Relaxed surfaces of WNb5Li6OF35 (P1)

Miller indices refer to the conventional cell with roughly a = 8.4 Å, b = 8.4 Å, c = 9.5 Å, alpha = 98.7°, beta = 72.7°, gamma = 120.0°. A slab's termination, or an adsorbate's site, needn't be the most stable one. Unless it was free, the lattice is the bulk crystal's, which may come from another functional.

A (001) slab (70 F, 12 Li, 10 Nb, 2 O and 2 W atoms), relaxed in r2SCAN+rVV10 with the first 42 atoms held:
96
Lattice="8.4431 0 0 -4.2265 7.3159 0 0 0 30.5146" pbc="T T F"
F 4.278 0.779 11.833
F 6.951 0.779 11.832
F 1.391 0.924 11.809
F 0.058 3.227 11.835
F 2.726 3.226 11.835
F 1.388 5.785 11.831
O 5.613 3.406 11.877
F -1.496 5.655 11.856
F 4.279 5.658 11.858
W 5.612 4.757 12.982
Nb 5.615 0.009 13.101
Nb 1.392 2.436 13.095
F -2.822 6.429 13.874
F 5.621 1.594 14.041
F 0.006 1.675 14.037
F 2.77 1.66 14.035
F 1.4 4.028 14.024
F 0.02 6.538 14.041
F 2.753 6.531 14.04
F -1.49 4.164 14.071
F 4.266 4.17 14.068
F 1.418 0.814 16.444
F 4.162 0.808 16.451
F 7.002 0.876 16.47
F -0.064 3.252 16.453
F 2.791 3.313 16.457
F 5.642 3.261 16.455
F -1.441 5.743 16.463
F 1.415 5.685 16.454
F 4.16 5.693 16.465
Nb 2.786 0.018 17.383
Nb 7.008 2.465 17.397
Nb 2.788 4.898 17.394
F 2.785 1.562 18.652
F -0.094 1.699 18.658
F 5.667 1.702 18.659
F -1.434 3.998 18.676
F 1.451 4.127 18.661
F 4.121 4.127 18.664
F 2.783 6.438 18.657
F -2.776 6.573 18.655
F -0.103 6.572 18.653
F 4.25 0.789 7.391
F 6.978 0.791 7.391
F 1.392 0.867 7.394
F 0.027 3.234 7.387
F 2.756 3.235 7.387
F 5.611 3.314 7.4
F -1.469 5.683 7.395
F 1.39 5.74 7.398
F 4.249 5.683 7.396
Nb 5.615 0.003 8.342
Nb 1.392 2.446 8.337
Nb 5.611 4.892 8.345
F 5.614 1.547 9.598
F 0.054 1.68 9.599
F 2.73 1.68 9.599
F 1.391 3.989 9.6
F -1.49 4.123 9.602
F 4.271 4.124 9.604
F -2.832 6.425 9.622
F 0.052 6.552 9.608
F 2.725 6.552 9.608
Li 2.804 0.023 10.726
Li 8.426 0.024 10.725
Li 4.215 2.445 10.717
Li 7.012 2.445 10.718
Li -0.005 4.877 10.712
Li 2.785 4.878 10.714
Li 5.608 0.022 19.774
Li 8.409 0.022 19.776
Li 1.393 2.453 19.767
Li 4.18 2.453 19.767
Li -0.024 4.915 19.778
Li 5.595 4.915 19.78
F 1.453 0.805 20.892
F 4.122 0.806 20.891
O 7.008 0.985 20.939
F -0.097 3.227 20.903
F 5.67 3.227 20.904
F 2.785 3.364 20.887
F 1.448 5.673 20.889
F 4.121 5.674 20.889
F -1.437 5.823 20.858
W 7.008 2.338 22.037
Nb 2.788 0.013 22.149
Nb 2.785 4.903 22.157
F -1.435 4.026 22.891
F 2.788 1.599 23.086
F -0.101 1.765 23.14
F 5.674 1.765 23.14
F 1.424 4.116 23.104
F 4.147 4.117 23.104
F 2.784 6.481 23.107
F -2.815 6.567 23.1
F -0.061 6.568 23.1

A (001) slab (105 F, 18 Li, 15 Nb, 3 O and 3 W atoms), relaxed in r2SCAN+rVV10 with the first 48 atoms held:
144
Lattice="8.4431 0 0 -4.2265 7.3159 0 0 0 39.5682" pbc="T T F"
F 1.418 0.814 16.444
F 4.162 0.808 16.451
F 7.002 0.876 16.47
F -0.064 3.252 16.453
F 2.791 3.313 16.457
F 5.642 3.261 16.455
F -1.441 5.743 16.463
F 1.415 5.685 16.454
F 4.16 5.693 16.465
Nb 2.786 0.018 17.383
Nb 7.008 2.465 17.397
Nb 2.788 4.898 17.394
F 2.785 1.562 18.652
F -0.094 1.699 18.658
F 5.667 1.702 18.659
F -1.434 3.998 18.676
F 1.451 4.127 18.661
F 4.121 4.127 18.664
F 2.783 6.438 18.657
F -2.776 6.573 18.655
F -0.103 6.572 18.653
Li 5.61 0.022 19.765
Li 8.41 0.022 19.768
Li 1.391 2.453 19.76
Li 4.173 2.452 19.762
Li -0.027 4.915 19.775
Li 5.594 4.916 19.775
F 1.454 0.802 20.889
F 4.122 0.801 20.889
O 7.009 0.982 20.93
F -0.1 3.23 20.909
F 5.675 3.234 20.911
F 2.784 3.36 20.885
F 1.448 5.67 20.886
F 4.121 5.67 20.886
F -1.439 5.815 20.863
W 7.008 2.332 22.036
Nb 2.788 0.011 22.148
Nb 2.784 4.9 22.154
F -1.426 4.004 22.928
F 2.796 1.603 23.077
F -0.094 1.739 23.125
F 5.662 1.745 23.122
F 1.416 4.114 23.095
F 4.149 4.107 23.093
F 2.79 6.486 23.095
F -2.824 6.566 23.09
F -0.061 6.552 23.089
F 4.251 0.785 7.391
F 6.979 0.785 7.391
F 1.393 0.862 7.395
F 0.027 3.23 7.387
F 2.757 3.23 7.387
F 5.613 3.309 7.399
F -1.468 5.679 7.396
F 1.389 5.735 7.399
F 4.248 5.678 7.396
Nb 1.392 2.442 8.337
Nb 5.612 4.887 8.345
Nb 1.389 7.315 8.342
F 5.615 1.543 9.598
F 0.054 1.675 9.599
F 2.73 1.675 9.599
F 1.391 3.984 9.601
F -1.49 4.118 9.602
F 4.272 4.117 9.603
F -2.832 6.42 9.622
F 0.052 6.547 9.609
F 2.726 6.547 9.608
Li 2.804 0.018 10.726
Li 8.426 0.019 10.724
Li 4.214 2.44 10.716
Li 7.013 2.44 10.717
Li -0.006 4.874 10.714
Li 2.786 4.874 10.715
F 4.281 0.776 11.832
F 6.949 0.775 11.832
F 1.392 0.924 11.807
F 0.058 3.222 11.836
F 2.725 3.221 11.837
F 1.389 5.783 11.832
O 5.613 3.405 11.881
F -1.497 5.649 11.853
F 4.277 5.651 11.855
W 5.612 4.752 12.984
Nb 5.615 0.006 13.103
Nb 1.391 2.432 13.097
F -2.825 6.432 13.861
F 5.62 1.592 14.041
F 0.005 1.669 14.034
F 2.771 1.657 14.032
F 1.398 4.024 14.024
F 0.018 6.535 14.037
F 2.754 6.526 14.039
F -1.49 4.167 14.072
F 4.267 4.17 14.07
F 1.331 0.831 25.506
F 7.039 0.837 25.506
F 4.183 0.892 25.505
F -0.047 3.323 25.51
F 2.814 3.267 25.505
F 5.557 3.268 25.515
F -1.409 5.711 25.494
F 1.331 5.7 25.502
F 4.174 5.772 25.514
Nb 8.404 0.04 26.449
Nb 4.184 2.475 26.446
Nb -0.045 4.911 26.435
F -0.04 1.573 27.725
F 2.847 1.704 27.711
F 5.516 1.703 27.713
F 4.179 4.014 27.707
F 1.293 4.148 27.701
F -1.381 4.151 27.703
F -0.044 6.453 27.703
F -2.925 6.589 27.706
F 2.839 6.589 27.707
Li 2.789 0.028 28.814
Li 5.575 0.027 28.815
Li 1.37 2.49 28.827
Li 6.991 2.489 28.829
Li 2.778 4.912 28.822
Li 5.577 4.912 28.824
F 4.181 0.937 29.936
F 2.843 3.246 29.938
F 5.517 3.246 29.938
F -0.042 3.397 29.906
F -1.379 5.694 29.942
F 1.292 5.695 29.941
F 1.299 0.801 29.953
F 7.065 0.799 29.953
O 4.178 5.874 29.989
W 4.177 7.228 31.087
Nb 4.18 2.476 31.207
Nb -0.043 4.902 31.199
F -0.04 1.601 31.94
F -1.419 4.139 32.149
F 1.334 4.14 32.148
F -0.043 6.488 32.136
F 2.819 1.689 32.153
F 5.542 1.689 32.152
F 4.18 4.054 32.156
F -2.931 6.655 32.189
F 2.843 6.654 32.19
